Relaxed structures from a DFT study of HfCp2Me2 adsorbed on β-Si3N4(0001) with 6.0 F and 6.0 NH per nm²

They can include metastable forms and reference structures, such as a clean host or a free molecule. Learned potentials proposed many of the starting structures, and made any amorphous part.

A slab (C12F9H43HfN60Si45), relaxed in r2SCAN+rVV10 with the first 60 atoms held:
170
Lattice="13.1581 0 0 -6.5791 11.3953 0 0 0 29" pbc="T T F"
H 10.907 0.976 5
H 6.859 1.361 5
H 1.971 1.461 5
H 4.328 4.775 5
H 0.28 5.159 5
H 8.55 5.26 5
H -2.251 8.573 5
H 6.859 8.957 5
H 1.971 9.058 5
H 4.546 1.866 5.36
H -0.657 2.727 5.36
H 9.268 3.005 5.359
H -2.033 5.664 5.36
H 5.922 6.525 5.36
H 2.689 6.803 5.359
H 4.546 9.463 5.36
H -0.657 10.323 5.36
H -3.89 10.602 5.359
N 8.772 0 6.197
Si 10.487 0.212 6.197
Si 7.731 1.379 6.197
Si 1.52 2.207 6.197
N -0.203 2.392 6.197
N 4.609 2.426 6.197
N 8.752 2.779 6.197
N 2.193 3.798 6.197
Si 3.908 4.011 6.197
Si 1.152 5.177 6.197
Si 8.099 6.006 6.197
N -1.97 6.225 6.197
N 6.376 6.191 6.197
N 2.173 6.577 6.197
N -4.386 7.597 6.197
Si -2.672 7.809 6.197
Si 7.731 8.975 6.197
Si 1.52 9.804 6.197
N -0.203 9.989 6.197
N 4.609 10.023 6.197
N -4.406 10.375 6.197
N 4.386 0 7.649
N 10.985 1.02 7.649
N 1.97 1.372 7.649
N 6.782 1.406 7.649
Si 5.059 1.591 7.649
Si -1.152 2.42 7.649
Si 9.251 3.586 7.649
N -2.193 3.799 7.649
N 4.406 4.818 7.649
N 0.203 5.205 7.649
N 8.549 5.171 7.649
Si -1.52 5.389 7.649
Si 5.427 6.218 7.649
Si 2.672 7.384 7.649
N 4.386 7.597 7.649
N -2.173 8.617 7.649
N 1.97 8.969 7.649
N 6.782 9.003 7.649
Si 5.059 9.188 7.649
Si -1.152 10.017 7.649
Si -3.908 11.183 7.649
N 8.771 -0.001 9.104
Si 10.487 0.201 9.092
Si 7.738 1.385 9.092
Si 1.51 2.21 9.091
N -0.218 2.386 9.102
N 4.62 2.414 9.105
N 8.756 2.793 9.102
N 2.193 3.798 9.105
Si 3.91 3.999 9.093
Si 1.161 5.184 9.092
Si 8.088 6.01 9.092
N -1.956 6.215 9.103
N 6.36 6.185 9.105
N 2.177 6.593 9.106
N -4.385 7.597 9.104
Si -2.668 7.8 9.092
Si 7.739 8.982 9.091
Si 1.507 9.807 9.095
N -0.22 9.984 9.106
N 4.62 10.012 9.104
N -4.403 10.391 9.104
N 10.951 1.026 10.536
N 1.989 1.395 10.536
N 6.793 1.375 10.537
N 4.371 4.824 10.538
N 0.217 5.169 10.537
N 8.574 5.197 10.535
N -2.205 8.623 10.538
N 1.986 8.995 10.542
N 6.793 8.969 10.533
Si 5.076 1.586 10.572
Si -1.165 2.405 10.565
Si 9.247 3.604 10.565
Si -1.499 5.385 10.566
Si 5.416 6.204 10.572
Si 2.662 7.402 10.574
Si 5.076 9.185 10.571
Si -1.162 10.004 10.576
Si -3.916 11.196 10.573
N -2.191 3.799 10.663
N 4.385 7.597 10.674
N -2.196 11.394 10.672
N -0.147 2.361 11.941
N 8.701 2.745 11.938
N 6.438 6.149 11.946
N -1.967 6.289 11.942
N 2.109 6.541 11.949
N 4.612 10.097 11.945
Si 10.464 0.229 11.982
Si 7.734 1.358 11.979
Si 1.539 2.22 11.975
N 4.609 2.491 11.95
Si 3.888 4.022 11.983
Si 1.149 5.148 11.983
Si 8.125 6.013 11.981
Si -2.691 7.817 11.978
Si 7.725 8.941 11.977
Si 1.538 9.819 11.988
N -0.148 9.966 11.957
N -4.472 10.337 11.95
N 8.772 0.002 12.135
N 2.194 3.795 12.137
N -4.384 7.594 12.133
H 4.657 1.963 12.815
H -0.612 2.624 12.8
H 9.125 3.041 12.809
H -1.934 5.769 12.81
H 5.976 6.401 12.811
H 2.544 6.829 12.816
H 4.627 9.569 12.809
H -0.608 10.262 12.814
H -3.99 10.591 12.806
F 6.748 8.9 13.234
F 10.932 1.067 13.257
F 2.007 1.395 13.256
F 6.79 1.369 13.258
F 4.349 4.861 13.258
F 0.188 5.118 13.255
F 8.625 5.194 13.255
F -2.225 8.64 13.259
F 2.047 8.997 13.255
H 4.074 0.139 14.11
H -3.922 9.234 14.833
H -5.877 11.094 14.813
H 3.526 2.78 14.87
H -1.672 10.356 15.125
C -2.061 11.38 15.103
H 5.365 0.671 15.187
H 1.014 2.394 15.711
C -4.44 9.631 15.691
C -5.462 10.611 15.685
C 3.217 2.647 15.894
C 1.892 2.437 16.336
Hf 3.069 0.296 16.8
C 4.066 2.623 17.02
H 5.142 2.712 17.003
C -4.191 9.266 17.029
C -5.859 10.828 17.026
H -0.047 0.117 17.354
H -3.449 8.56 17.367
C 1.926 2.294 17.748
C -5.066 10.009 17.857
C 3.27 2.414 18.166
H -1.71 10.059 18.221
H 1.075 2.135 18.392
C -2.099 11.063 18.423
H 5.335 0.347 18.491
H -5.108 9.963 18.935
H 3.628 2.328 19.179
H -2.555 11.025 19.419

A slab (C12F9H43HfN60Si45), relaxed in r2SCAN+rVV10 with the first 60 atoms held:
170
Lattice="13.1581 0 0 -6.5791 11.3953 0 0 0 29" pbc="T T F"
H 10.907 0.976 5
H 6.859 1.361 5
H 1.971 1.461 5
H 4.328 4.775 5
H 0.28 5.159 5
H 8.55 5.26 5
H -2.251 8.573 5
H 6.859 8.957 5
H 1.971 9.058 5
H 4.546 1.866 5.36
H -0.657 2.727 5.36
H 9.268 3.005 5.359
H -2.033 5.664 5.36
H 5.922 6.525 5.36
H 2.689 6.803 5.359
H 4.546 9.463 5.36
H -0.657 10.323 5.36
H -3.89 10.602 5.359
N 8.772 0 6.197
Si 10.487 0.212 6.197
Si 7.731 1.379 6.197
Si 1.52 2.207 6.197
N -0.203 2.392 6.197
N 4.609 2.426 6.197
N 8.752 2.779 6.197
N 2.193 3.798 6.197
Si 3.908 4.011 6.197
Si 1.152 5.177 6.197
Si 8.099 6.006 6.197
N -1.97 6.225 6.197
N 6.376 6.191 6.197
N 2.173 6.577 6.197
N -4.386 7.597 6.197
Si -2.672 7.809 6.197
Si 7.731 8.975 6.197
Si 1.52 9.804 6.197
N -0.203 9.989 6.197
N 4.609 10.023 6.197
N -4.406 10.375 6.197
N 4.386 0 7.649
N 10.985 1.02 7.649
N 1.97 1.372 7.649
N 6.782 1.406 7.649
Si 5.059 1.591 7.649
Si -1.152 2.42 7.649
Si 9.251 3.586 7.649
N -2.193 3.799 7.649
N 4.406 4.818 7.649
N 0.203 5.205 7.649
N 8.549 5.171 7.649
Si -1.52 5.389 7.649
Si 5.427 6.218 7.649
Si 2.672 7.384 7.649
N 4.386 7.597 7.649
N -2.173 8.617 7.649
N 1.97 8.969 7.649
N 6.782 9.003 7.649
Si 5.059 9.188 7.649
Si -1.152 10.017 7.649
Si -3.908 11.183 7.649
N 8.773 -0.001 9.104
Si 10.49 0.2 9.095
Si 7.741 1.385 9.092
Si 1.508 2.212 9.092
N -0.22 2.387 9.106
N 4.622 2.417 9.103
N 8.756 2.795 9.105
N 2.193 3.799 9.105
Si 3.91 4 9.091
Si 1.16 5.185 9.092
Si 8.087 6.009 9.093
N -1.96 6.213 9.105
N 6.36 6.185 9.103
N 2.177 6.593 9.104
N -4.387 7.597 9.105
Si -2.67 7.798 9.092
Si 7.738 8.983 9.093
Si 1.51 9.807 9.093
N -0.218 9.984 9.102
N 4.622 10.011 9.106
N -4.403 10.391 9.103
N 10.952 1.021 10.542
N 1.994 1.4 10.535
N 6.796 1.373 10.536
N 4.377 4.823 10.536
N 0.215 5.174 10.536
N 8.564 5.195 10.54
N -2.207 8.624 10.535
N 1.989 8.992 10.538
N 6.795 8.976 10.539
Si 5.081 1.587 10.565
Si -1.165 2.402 10.573
Si 9.241 3.602 10.574
Si -1.503 5.386 10.571
Si 5.417 6.206 10.571
Si 2.666 7.4 10.57
Si 5.076 9.186 10.577
Si -1.164 10.004 10.566
Si -3.91 11.203 10.564
N 4.388 0.002 10.662
N 10.964 3.797 10.674
N 4.386 7.596 10.671
N -0.143 2.352 11.947
N 4.61 2.492 11.941
N 8.687 2.743 11.949
N -1.967 6.298 11.945
N 2.12 6.536 11.947
N -0.148 9.959 11.94
N -4.456 10.347 11.94
Si 10.466 0.219 11.989
Si 7.728 1.348 11.983
Si 1.543 2.216 11.981
Si 3.886 4.019 11.974
Si 1.15 5.149 11.979
Si 8.122 6.024 11.982
N 6.434 6.173 11.952
Si -2.691 7.827 11.981
Si 7.738 8.959 11.978
Si 1.537 9.814 11.982
N 4.604 10.082 11.958
N 2.193 3.796 12.136
N -4.383 7.602 12.132
N 2.192 11.392 12.137
H 4.633 1.964 12.804
H -0.608 2.591 12.814
H 9.132 3.022 12.814
H -1.939 5.776 12.813
H 5.985 6.549 12.781
H 2.621 6.782 12.794
H 4.6 9.542 12.82
H -0.615 10.194 12.807
H -4.019 10.633 12.807
F 0.182 5.121 13.245
F 10.923 1.071 13.256
F 6.764 1.328 13.254
F 2.046 1.403 13.259
F 4.345 4.842 13.258
F 8.623 5.204 13.255
F -2.228 8.667 13.255
F 2.002 8.99 13.262
F 6.799 8.957 13.26
H 4.325 7.235 14.057
H 6.319 5.291 14.694
H 1.678 6.945 14.827
C 4.449 7.708 15.04
H 2.34 4.343 15.1
H 5.458 8.126 15.074
H 3.735 8.536 15.09
C 6.148 5.192 15.753
C 1.821 6.411 15.753
H 4.832 3.402 15.854
C 2.17 5.047 15.901
C 5.359 4.194 16.364
H 7.265 6.91 16.614
C 6.656 6.032 16.767
Hf 4.127 6.319 16.782
C 1.691 6.97 17.04
C 2.229 4.764 17.288
H 1.462 8.001 17.262
H 2.461 3.806 17.726
C 5.387 4.415 17.765
C 6.196 5.548 18.01
C 1.943 5.953 17.99
H 3.645 8.695 18.217
H 5.376 8.345 18.298
C 4.379 7.895 18.355
H 4.892 3.817 18.515
H 6.4 5.984 18.974
H 1.935 6.074 19.063
H 4.255 7.53 19.38

A slab (C12F9H43HfN60Si45), relaxed in r2SCAN+rVV10 with the first 60 atoms held:
170
Lattice="13.1581 0 0 -6.5791 11.3953 0 0 0 29" pbc="T T F"
H 10.907 0.976 5
H 6.859 1.361 5
H 1.971 1.461 5
H 4.328 4.775 5
H 0.28 5.159 5
H 8.55 5.26 5
H -2.251 8.573 5
H 6.859 8.957 5
H 1.971 9.058 5
H 4.546 1.866 5.36
H -0.657 2.727 5.36
H 9.268 3.005 5.359
H -2.033 5.664 5.36
H 5.922 6.525 5.36
H 2.689 6.803 5.359
H 4.546 9.463 5.36
H -0.657 10.323 5.36
H -3.89 10.602 5.359
N 8.772 0 6.197
Si 10.487 0.212 6.197
Si 7.731 1.379 6.197
Si 1.52 2.207 6.197
N -0.203 2.392 6.197
N 4.609 2.426 6.197
N 8.752 2.779 6.197
N 2.193 3.798 6.197
Si 3.908 4.011 6.197
Si 1.152 5.177 6.197
Si 8.099 6.006 6.197
N -1.97 6.225 6.197
N 6.376 6.191 6.197
N 2.173 6.577 6.197
N -4.386 7.597 6.197
Si -2.672 7.809 6.197
Si 7.731 8.975 6.197
Si 1.52 9.804 6.197
N -0.203 9.989 6.197
N 4.609 10.023 6.197
N -4.406 10.375 6.197
N 4.386 0 7.649
N 10.985 1.02 7.649
N 1.97 1.372 7.649
N 6.782 1.406 7.649
Si 5.059 1.591 7.649
Si -1.152 2.42 7.649
Si 9.251 3.586 7.649
N -2.193 3.799 7.649
N 4.406 4.818 7.649
N 0.203 5.205 7.649
N 8.549 5.171 7.649
Si -1.52 5.389 7.649
Si 5.427 6.218 7.649
Si 2.672 7.384 7.649
N 4.386 7.597 7.649
N -2.173 8.617 7.649
N 1.97 8.969 7.649
N 6.782 9.003 7.649
Si 5.059 9.188 7.649
Si -1.152 10.017 7.649
Si -3.908 11.183 7.649
N 8.771 0.001 9.104
Si 10.486 0.203 9.091
Si 7.738 1.387 9.094
Si 1.512 2.211 9.091
N -0.217 2.386 9.105
N 4.623 2.416 9.105
N 8.756 2.795 9.106
N 2.192 3.8 9.103
Si 3.909 4 9.092
Si 1.158 5.184 9.093
Si 8.089 6.009 9.093
N -1.957 6.213 9.104
N 6.36 6.186 9.103
N 2.173 6.594 9.103
N -4.386 7.596 9.104
Si -2.668 7.797 9.094
Si 7.74 8.981 9.092
Si 1.508 9.808 9.092
N -0.219 9.982 9.105
N 4.621 10.015 9.102
N -4.402 10.39 9.104
N 10.946 1.028 10.536
N 2.01 1.401 10.53
N 6.794 1.372 10.54
N 4.368 4.827 10.535
N 0.212 5.17 10.539
N 8.569 5.197 10.538
N -2.204 8.618 10.541
N 1.992 8.998 10.537
N 6.793 8.971 10.535
Si 5.077 1.588 10.572
Si -1.163 2.405 10.57
Si 9.242 3.603 10.576
Si -1.506 5.386 10.573
Si 5.412 6.207 10.566
Si 2.664 7.404 10.567
Si 5.077 9.185 10.566
Si -1.162 9.999 10.573
Si -3.911 11.197 10.569
N 10.965 3.796 10.671
N 4.383 7.599 10.663
N -2.19 11.392 10.674
N -0.134 2.33 11.939
N 4.612 2.5 11.946
N 6.426 6.163 11.94
N 2.114 6.544 11.941
N -0.142 9.947 11.949
N 4.607 10.091 11.941
N -4.472 10.342 11.944
Si 10.459 0.222 11.973
Si 7.728 1.358 11.986
Si 1.556 2.214 11.975
N 8.692 2.747 11.953
Si 3.886 4.029 11.981
Si 1.151 5.154 11.979
Si 8.111 6.019 11.981
N -1.983 6.285 11.95
Si -2.698 7.819 11.985
Si 7.725 8.949 11.982
Si 1.544 9.815 11.983
N 8.77 0.002 12.139
N 2.191 3.798 12.132
N 8.767 7.597 12.134
H 4.646 1.982 12.815
H -0.614 2.396 12.826
H 9.093 3.067 12.83
H -2.061 5.728 12.797
H 5.96 6.383 12.811
H 2.548 6.833 12.809
H 4.632 9.567 12.806
H -0.61 10.187 12.815
H -4.033 10.626 12.811
F 2.048 1.394 13.25
F 10.941 1.048 13.255
F 6.771 1.334 13.261
F 4.341 4.87 13.256
F 0.211 5.156 13.266
F 8.578 5.198 13.256
F -2.236 8.662 13.258
F 6.764 8.934 13.254
F 2.047 8.996 13.256
H -1.557 3.629 13.975
C -2.235 3.941 14.751
H 0.811 3.462 14.999
H 9.683 2.125 15.12
H -0.679 1.212 15.156
H -1.548 6.019 15.163
C 9.911 3.155 15.353
C -2.232 5.209 15.372
C 0.572 2.91 15.896
C -0.212 1.73 15.98
C 9.27 3.954 16.329
C 9.896 5.215 16.343
H 8.46 3.638 16.966
H 9.653 6.039 16.995
Hf -1.508 3.533 17.114
C 0.996 3.243 17.202
C -0.272 1.345 17.338
H 1.592 4.1 17.475
H 12.345 0.501 17.735
H -0.322 6.062 17.747
C 0.467 2.284 18.091
C -0.885 5.314 18.317
H 9.863 1.673 18.363
C 10.432 2.543 18.71
H -1.764 5.827 18.721
H 9.703 3.254 19.116
H 0.576 2.288 19.165
H -0.257 5.021 19.165
H 11.058 2.204 19.542

A slab (C12F9H43HfN60Si45), relaxed in r2SCAN+rVV10 with the first 60 atoms held:
170
Lattice="13.1581 0 0 -6.5791 11.3953 0 0 0 29" pbc="T T F"
H 10.907 0.976 5
H 6.859 1.361 5
H 1.971 1.461 5
H 4.328 4.775 5
H 0.28 5.159 5
H 8.55 5.26 5
H -2.251 8.573 5
H 6.859 8.957 5
H 1.971 9.058 5
H 4.546 1.866 5.36
H -0.657 2.727 5.36
H 9.268 3.005 5.359
H -2.033 5.664 5.36
H 5.922 6.525 5.36
H 2.689 6.803 5.359
H 4.546 9.463 5.36
H -0.657 10.323 5.36
H -3.89 10.602 5.359
N 8.772 0 6.197
Si 10.487 0.212 6.197
Si 7.731 1.379 6.197
Si 1.52 2.207 6.197
N -0.203 2.392 6.197
N 4.609 2.426 6.197
N 8.752 2.779 6.197
N 2.193 3.798 6.197
Si 3.908 4.011 6.197
Si 1.152 5.177 6.197
Si 8.099 6.006 6.197
N -1.97 6.225 6.197
N 6.376 6.191 6.197
N 2.173 6.577 6.197
N -4.386 7.597 6.197
Si -2.672 7.809 6.197
Si 7.731 8.975 6.197
Si 1.52 9.804 6.197
N -0.203 9.989 6.197
N 4.609 10.023 6.197
N -4.406 10.375 6.197
N 4.386 0 7.649
N 10.985 1.02 7.649
N 1.97 1.372 7.649
N 6.782 1.406 7.649
Si 5.059 1.591 7.649
Si -1.152 2.42 7.649
Si 9.251 3.586 7.649
N -2.193 3.799 7.649
N 4.406 4.818 7.649
N 0.203 5.205 7.649
N 8.549 5.171 7.649
Si -1.52 5.389 7.649
Si 5.427 6.218 7.649
Si 2.672 7.384 7.649
N 4.386 7.597 7.649
N -2.173 8.617 7.649
N 1.97 8.969 7.649
N 6.782 9.003 7.649
Si 5.059 9.188 7.649
Si -1.152 10.017 7.649
Si -3.908 11.183 7.649
N 8.772 -0.001 9.104
Si 10.488 0.201 9.092
Si 7.738 1.384 9.092
Si 1.51 2.21 9.093
N -0.218 2.384 9.103
N 4.621 2.416 9.108
N 8.754 2.793 9.103
N 2.192 3.797 9.103
Si 3.909 4.001 9.091
Si 1.16 5.184 9.092
Si 8.09 6.01 9.092
N -1.958 6.213 9.103
N 6.362 6.188 9.103
N 2.174 6.594 9.104
N -4.385 7.598 9.105
Si -2.668 7.799 9.093
Si 7.74 8.984 9.093
Si 1.509 9.807 9.093
N -0.219 9.985 9.107
N 4.623 10.013 9.105
N -4.402 10.393 9.103
N 10.951 1.024 10.538
N 1.995 1.397 10.539
N 6.795 1.367 10.539
N 4.361 4.838 10.526
N 0.214 5.166 10.535
N 8.574 5.196 10.535
N -2.203 8.621 10.538
N 1.995 8.997 10.538
N 6.796 8.975 10.54
Si 5.079 1.594 10.578
Si -1.164 2.404 10.567
Si 9.242 3.601 10.568
Si -1.503 5.38 10.565
Si 5.416 6.207 10.568
Si 2.664 7.401 10.571
Si 5.078 9.187 10.572
Si -1.161 10.002 10.576
Si -3.911 11.198 10.57
N 4.388 0.003 10.678
N 10.963 3.793 10.664
N 4.386 7.6 10.674
N -0.145 2.36 11.941
N 4.63 2.523 11.947
N 8.69 2.742 11.944
N 6.44 6.154 11.94
N -1.97 6.281 11.94
N 2.102 6.544 11.944
N 4.615 10.096 11.949
N -4.452 10.332 11.943
Si 10.466 0.228 11.983
Si 7.732 1.348 11.98
Si 1.541 2.219 11.981
Si 3.886 4.044 11.977
Si 1.147 5.148 11.98
Si 8.126 6.014 11.981
Si -2.686 7.811 11.979
Si 7.736 8.944 11.98
Si 1.543 9.812 11.985
N -0.142 9.95 11.954
N 2.195 3.797 12.135
N -4.381 7.592 12.135
N 2.195 11.392 12.138
H 4.795 2.084 12.845
H -0.612 2.603 12.806
H 9.123 3.033 12.811
H -1.932 5.764 12.81
H 5.97 6.368 12.811
H 2.551 6.819 12.809
H 4.623 9.563 12.811
H -0.615 10.148 12.83
H -3.913 10.529 12.779
F 4.336 4.931 13.221
F 10.929 1.069 13.258
F 6.774 1.333 13.258
F 1.999 1.396 13.266
F 0.192 5.119 13.258
F 8.619 5.191 13.254
F -2.205 8.626 13.256
F 6.783 8.933 13.262
F 2.048 8.994 13.258
H 4.176 0.336 13.858
H 3.651 2.862 14.687
C -2.416 11.182 14.787
H -4.51 10.412 14.894
H 5.294 2.557 15.269
C -3.528 10.503 15.334
H 6.214 0.121 15.574
H 0.538 0.788 15.591
C 4.259 2.722 15.587
C -1.337 11.062 15.691
H 1.452 3.298 15.762
H 4.221 3.675 16.125
C 0.965 1.246 16.47
C 1.431 2.576 16.564
C -3.132 9.965 16.584
Hf 3.43 1.054 16.828
C -1.778 10.308 16.798
H -3.753 9.383 17.248
C 1.145 0.631 17.736
H -1.192 10.064 17.67
C 1.908 2.781 17.878
H -5.706 11.015 17.995
H 5.816 1.26 18.294
H 2.366 3.683 18.251
C 4.767 1.327 18.603
C 1.724 1.584 18.605
H 4.615 2.313 19.056
H 4.627 0.588 19.4
H 2.005 1.419 19.633

A slab (C12F9H43HfN60Si45), relaxed in r2SCAN+rVV10 with the first 60 atoms held:
170
Lattice="13.1581 0 0 -6.5791 11.3953 0 0 0 29" pbc="T T F"
H 10.907 0.976 5
H 6.859 1.361 5
H 1.971 1.461 5
H 4.328 4.775 5
H 0.28 5.159 5
H 8.55 5.26 5
H -2.251 8.573 5
H 6.859 8.957 5
H 1.971 9.058 5
H 4.546 1.866 5.36
H -0.657 2.727 5.36
H 9.268 3.005 5.359
H -2.033 5.664 5.36
H 5.922 6.525 5.36
H 2.689 6.803 5.359
H 4.546 9.463 5.36
H -0.657 10.323 5.36
H -3.89 10.602 5.359
N 8.772 0 6.197
Si 10.487 0.212 6.197
Si 7.731 1.379 6.197
Si 1.52 2.207 6.197
N -0.203 2.392 6.197
N 4.609 2.426 6.197
N 8.752 2.779 6.197
N 2.193 3.798 6.197
Si 3.908 4.011 6.197
Si 1.152 5.177 6.197
Si 8.099 6.006 6.197
N -1.97 6.225 6.197
N 6.376 6.191 6.197
N 2.173 6.577 6.197
N -4.386 7.597 6.197
Si -2.672 7.809 6.197
Si 7.731 8.975 6.197
Si 1.52 9.804 6.197
N -0.203 9.989 6.197
N 4.609 10.023 6.197
N -4.406 10.375 6.197
N 4.386 0 7.649
N 10.985 1.02 7.649
N 1.97 1.372 7.649
N 6.782 1.406 7.649
Si 5.059 1.591 7.649
Si -1.152 2.42 7.649
Si 9.251 3.586 7.649
N -2.193 3.799 7.649
N 4.406 4.818 7.649
N 0.203 5.205 7.649
N 8.549 5.171 7.649
Si -1.52 5.389 7.649
Si 5.427 6.218 7.649
Si 2.672 7.384 7.649
N 4.386 7.597 7.649
N -2.173 8.617 7.649
N 1.97 8.969 7.649
N 6.782 9.003 7.649
Si 5.059 9.188 7.649
Si -1.152 10.017 7.649
Si -3.908 11.183 7.649
N 8.775 0.002 9.104
Si 10.492 0.202 9.094
Si 7.741 1.387 9.091
Si 1.512 2.216 9.091
N -0.218 2.393 9.104
N 4.62 2.414 9.098
N 8.757 2.797 9.107
N 2.198 3.803 9.109
Si 3.918 4.004 9.11
Si 1.163 5.186 9.094
Si 8.082 6.009 9.093
N -1.96 6.21 9.107
N 6.358 6.187 9.102
N 2.178 6.595 9.105
N 8.77 7.595 9.108
Si -2.671 7.794 9.091
Si 7.737 8.983 9.091
Si 1.512 9.809 9.089
N -0.215 9.979 9.099
N 4.623 10.014 9.104
N -4.406 10.389 9.1
N 10.96 1.021 10.542
N 1.992 1.399 10.532
N 6.794 1.372 10.533
N 0.223 5.187 10.546
N 8.551 5.196 10.548
N -2.204 8.612 10.537
N 1.988 8.998 10.537
N 6.795 8.985 10.538
Si 5.072 1.568 10.55
Si -1.158 2.405 10.573
Si 9.243 3.607 10.573
N 4.401 4.809 10.567
Si -1.495 5.387 10.575
Si 5.41 6.207 10.569
Si 2.668 7.406 10.569
Si 5.075 9.19 10.573
Si -1.167 9.995 10.556
Si -3.914 11.204 10.559
N -2.195 11.378 10.636
N -2.192 3.8 10.677
N 4.386 7.602 10.658
N -0.129 2.364 11.942
N 4.574 2.43 11.92
N 8.684 2.751 11.949
N -0.153 9.967 11.932
N -4.455 10.35 11.941
Si 10.468 0.221 11.987
Si 7.726 1.356 11.977
Si 1.562 2.232 11.977
Si 1.176 5.156 11.983
Si 8.11 6.035 11.983
N 6.425 6.22 11.953
N -1.971 6.291 11.952
N 2.134 6.554 11.956
Si -2.689 7.823 11.984
Si 7.738 8.965 11.973
Si 1.531 9.83 11.97
N 4.593 10.078 11.958
N 8.77 0.007 12.134
N 2.211 3.807 12.132
Si 3.942 4.008 12.055
N -4.383 7.607 12.143
H 5.994 6.704 12.735
H 4.685 1.923 12.788
H -0.594 2.604 12.809
H 9.159 3.004 12.807
H -1.949 5.764 12.816
H 2.651 6.823 12.788
H 4.517 9.501 12.792
H -0.622 10.207 12.796
H -4.004 10.633 12.802
F 10.925 1.085 13.248
F 6.773 1.34 13.261
F 2.038 1.407 13.26
F 0.217 5.149 13.264
F 8.583 5.213 13.269
F -2.223 8.663 13.259
F 1.978 9.026 13.267
F 6.79 8.953 13.255
C 4.533 4.64 13.692
H 5.612 4.517 13.788
H 4.271 5.668 13.929
F 4.245 7.763 14.152
H 4.047 3.988 14.426
H 1.347 7.21 14.613
H 6.77 6.74 15.119
H 3.006 10.495 15.202
H 4.72 10.754 15.543
C 1.692 7.259 15.633
H 6.902 9.37 15.57
C 3.807 10.28 15.917
H 2.586 5.245 15.965
C 6.441 7.247 16.013
Hf 4.053 8.061 16.082
H 1.148 9.327 16.225
C 2.352 6.228 16.344
C 6.517 8.632 16.253
C 1.583 8.376 16.483
H 3.543 10.786 16.851
C 5.802 6.641 17.121
H 5.594 5.587 17.236
C 5.951 8.888 17.526
C 2.618 6.702 17.649
C 2.161 8.035 17.732
H 5.853 9.858 17.988
C 5.521 7.662 18.069
H 3.104 6.145 18.434
H 2.241 8.684 18.592
H 5.052 7.526 19.03
